Relaxed structures: Fm-3m Pt(100) on Fm-3m GdSb(100)

5 cells of Pt(100) on 2 of GdSb(100), with [031] along [001]; the film is strained by +0.1% and +0.1% in the plane and −0.1% along its normal. The learned potential PET-MAD placed the film on the substrate, for up to three pairs of terminations. DFT then relaxed up to 6 Å on each side of the interface, with the rest of the substrate held and the rest of the film rigid, and the same atoms of each slab alone.

The interface (Gd8Pt30Sb8), relaxed in r2SCAN+rVV10:
46
Lattice="4.4039 4.4039 0 -4.4039 4.4039 0 0 0 34.56" pbc="T T F"
Sb -0.002 0.007 6.568
Sb -0.003 4.411 6.568
Gd -2.206 2.21 6.812
Gd 2.198 2.21 6.812
Gd 0.002 0.006 9.719
Gd 0.002 4.41 9.719
Sb -2.203 2.208 9.798
Sb 2.201 2.208 9.798
Sb -0.008 0.047 12.844
Sb -0.01 4.437 12.798
Gd -2.222 2.237 12.875
Gd 2.205 2.244 12.877
Gd -0.004 4.435 15.908
Gd -0.019 0.147 15.989
Sb -2.271 2.304 15.978
Sb 2.245 2.294 15.979
Pt -0.842 1.971 18.176
Pt 2.556 3.774 18.17
Pt -2.663 5.38 18.207
Pt 0.763 7.19 18.203
Pt -0.051 4.586 18.553
Pt -0.05 0.179 20.217
Pt 0.832 2.765 20.283
Pt -1.867 3.695 20.288
Pt 1.775 5.461 20.28
Pt -0.934 6.407 20.286
Pt -0.939 1.934 22.23
Pt 2.598 3.697 22.23
Pt -0.052 4.587 22.213
Pt -2.701 5.476 22.229
Pt 0.84 7.234 22.229
Pt -0.05 0.181 24.169
Pt 0.831 2.824 24.169
Pt -1.812 3.704 24.169
Pt 1.711 5.466 24.169
Pt -0.931 6.347 24.169
Pt -0.93 1.943 26.127
Pt 2.593 3.705 26.127
Pt -0.049 4.586 26.127
Pt -2.692 5.466 26.127
Pt 0.831 7.228 26.127
Pt -0.048 0.183 28.037
Pt 0.832 2.826 28.037
Pt -1.81 3.706 28.037
Pt 1.713 5.468 28.037
Pt -0.929 6.349 28.037

The strained slab of Fm-3m Pt(100) alone (Pt30), relaxed in r2SCAN+rVV10:
30
Lattice="4.4039 4.4039 0 -4.4039 4.4039 0 0 0 23.04" pbc="T T F"
Pt -0.941 1.996 6.677
Pt 2.582 3.758 6.676
Pt -0.06 4.639 6.677
Pt -2.702 5.518 6.677
Pt 0.821 7.28 6.676
Pt -0.064 0.231 8.583
Pt 0.816 2.873 8.584
Pt -1.826 3.754 8.582
Pt 1.698 5.516 8.584
Pt -0.946 6.397 8.584
Pt -0.949 1.99 10.54
Pt 2.573 3.752 10.541
Pt -0.068 4.633 10.541
Pt -2.711 5.513 10.541
Pt 0.812 7.274 10.541
Pt -0.069 0.228 12.496
Pt 0.812 2.87 12.496
Pt -1.83 3.751 12.496
Pt 1.693 5.512 12.496
Pt -0.95 6.393 12.496
Pt -0.949 1.99 14.454
Pt 2.575 3.751 14.454
Pt -0.068 4.632 14.454
Pt -2.71 5.513 14.454
Pt 0.813 7.274 14.454
Pt -0.067 0.23 16.364
Pt 0.814 2.872 16.364
Pt -1.828 3.753 16.364
Pt 1.695 5.514 16.364
Pt -0.948 6.395 16.364
